Relaxed structures: Fm-3m Ag(100) on Pnma SrHfO3(010)

4 cells of Ag(100) on 1 of SrHfO3(010), with [01-1] along [001]; the film is strained by +0.1% and −0.2% in the plane and +0.0% along its normal. The learned potential PET-MAD placed the film on the substrate, for up to three pairs of terminations. DFT then relaxed up to 6 Å on each side of the interface, with the rest of the substrate held and the rest of the film rigid, and the same atoms of each slab alone.

The interface (Ag24Hf10O30Sr10), relaxed in r2SCAN+rVV10:
74
Lattice="5.7614 0 0 0 5.779 0 0 0 44.8" pbc="T T F"
O 3.241 2.734 6.931
O 5.402 5.622 6.93
Sr 2.999 0.218 7.07
Sr 5.648 3.11 7.074
O 1.177 1.712 8.693
O 1.706 4.602 8.693
Hf 0.015 0.022 8.926
Hf 2.866 2.91 8.926
O 4.068 1.192 9.214
O 4.577 4.08 9.214
O 0.386 0.096 11.009
Sr 5.743 2.741 11.026
O 2.497 2.986 11.009
Sr 2.902 5.629 11.025
O 4.139 1.263 12.749
O 4.503 4.152 12.749
Hf 0 0 13.04
Hf 2.881 2.889 13.04
O 1.258 1.627 13.332
O 1.622 4.516 13.332
Sr 2.851 0.141 15.077
O 3.273 2.81 15.077
Sr 0.03 3.031 15.077
O 5.369 5.7 15.077
O 1.258 1.627 16.822
O 1.622 4.516 16.822
Hf 0 0 17.114
Hf 2.881 2.889 17.114
O 4.139 1.263 17.405
O 4.503 4.152 17.405
O 0.393 0.079 19.15
Sr 5.731 2.748 19.15
O 2.488 2.969 19.15
Sr 2.91 5.638 19.15
O 4.13 1.255 20.9
O 4.511 4.145 20.9
Hf 2.87 2.88 21.175
Hf 0.011 5.769 21.175
O 1.237 1.649 21.465
O 1.643 4.538 21.465
O 3.245 2.853 23.222
O 5.397 5.742 23.222
Sr 2.87 0.072 23.29
Sr 0.01 2.962 23.29
O 1.41 1.484 24.892
O 1.47 4.374 24.893
Hf 5.758 0.018 25.188
Hf 2.883 2.908 25.188
O 4.286 1.419 25.373
O 4.356 4.308 25.373
Ag 4.317 1.447 27.738
Ag 1.438 1.456 27.746
Ag 1.444 4.345 27.746
Ag 4.326 4.337 27.738
Ag 5.757 0.007 29.74
Ag 2.886 2.896 29.74
Ag 2.889 0.005 29.767
Ag 5.754 2.895 29.767
Ag 1.441 1.45 31.795
Ag 4.322 1.45 31.808
Ag 1.441 4.34 31.795
Ag 4.321 4.34 31.808
Ag 0 0.005 33.842
Ag 2.881 0.005 33.842
Ag 0 2.895 33.842
Ag 2.881 2.895 33.842
Ag 1.438 1.448 35.89
Ag 4.319 1.448 35.89
Ag 1.438 4.338 35.89
Ag 4.319 4.338 35.89
Ag 2.878 0.005 37.899
Ag 5.758 0.005 37.899
Ag 2.878 2.895 37.899
Ag 5.758 2.895 37.899

The strained slab of Fm-3m Ag(100) alone (Ag24), relaxed in r2SCAN+rVV10:
24
Lattice="5.7614 0 0 0 5.779 0 0 0 24" pbc="T T F"
Ag 1.44 1.447 6.925
Ag 4.321 1.447 6.925
Ag 1.44 4.336 6.925
Ag 4.321 4.336 6.925
Ag 0.001 0 8.935
Ag 2.881 0 8.935
Ag 0.001 2.89 8.935
Ag 2.881 2.89 8.935
Ag 1.442 1.445 10.982
Ag 4.322 1.445 10.982
Ag 1.442 4.335 10.982
Ag 4.322 4.335 10.982
Ag 0.003 0 13.018
Ag 2.883 0 13.018
Ag 0.003 2.89 13.018
Ag 2.883 2.89 13.018
Ag 1.441 1.443 15.066
Ag 4.321 1.443 15.066
Ag 1.441 4.332 15.066
Ag 4.321 4.332 15.066
Ag 2.88 0 17.075
Ag 5.761 0 17.075
Ag 2.88 2.889 17.075
Ag 5.761 2.889 17.075

The interface (Ag24Hf10O30Sr10), relaxed in r2SCAN+rVV10:
74
Lattice="5.7614 0 0 0 5.779 0 0 0 44.8" pbc="T T F"
O 4.234 1.351 6.722
O 4.414 4.239 6.715
Hf 5.706 0.008 6.971
Hf 2.937 2.899 6.971
O 1.383 1.493 7.152
O 1.503 4.384 7.153
Sr 2.836 0.076 8.785
Sr 0.044 2.965 8.781
O 3.25 2.837 8.91
O 5.396 5.722 8.91
O 1.238 1.646 10.651
O 1.643 4.537 10.654
Hf 2.87 2.878 10.956
Hf 0.008 5.767 10.957
O 4.139 1.263 11.235
O 4.503 4.152 11.235
O 0.393 0.079 12.98
Sr 5.731 2.748 12.98
O 2.488 2.969 12.98
Sr 2.91 5.638 12.98
O 4.139 1.263 14.725
O 4.503 4.152 14.725
Hf 0 0 15.016
Hf 2.881 2.889 15.016
O 1.258 1.627 15.308
O 1.622 4.516 15.308
Sr 2.851 0.141 17.053
O 3.273 2.81 17.053
Sr 0.03 3.031 17.053
O 5.369 5.7 17.053
O 1.258 1.627 18.798
O 1.622 4.516 18.798
Hf 0 0 19.089
Hf 2.881 2.889 19.089
O 4.139 1.263 19.381
O 4.503 4.152 19.381
O 0.379 0.087 21.126
Sr 5.739 2.744 21.11
O 2.502 2.976 21.126
Sr 2.903 5.634 21.11
O 4.091 1.222 22.918
O 4.552 4.111 22.918
Hf 0.014 0.021 23.191
Hf 2.867 2.911 23.191
O 1.195 1.7 23.404
O 1.687 4.59 23.404
Sr 2.962 0.189 25.046
Sr 5.68 3.077 25.046
O 3.203 2.773 25.209
O 5.44 5.663 25.209
Ag 2.926 2.8 27.634
Ag 5.725 5.688 27.633
Ag 0.06 2.778 28.066
Ag 2.831 5.669 28.067
Ag 1.446 1.339 29.938
Ag 4.324 1.34 29.901
Ag 1.444 4.228 29.937
Ag 4.329 4.23 29.901
Ag 2.89 2.786 31.948
Ag 0.001 5.676 31.948
Ag 0.001 2.786 31.967
Ag 2.89 5.675 31.967
Ag 1.446 1.342 33.996
Ag 4.326 1.342 33.996
Ag 1.446 4.231 33.996
Ag 4.326 4.231 33.996
Ag 0.003 2.784 36.043
Ag 2.884 2.784 36.043
Ag 0.003 5.674 36.043
Ag 2.884 5.674 36.043
Ag 1.442 1.341 38.053
Ag 4.323 1.341 38.053
Ag 1.442 4.231 38.053
Ag 4.323 4.231 38.053
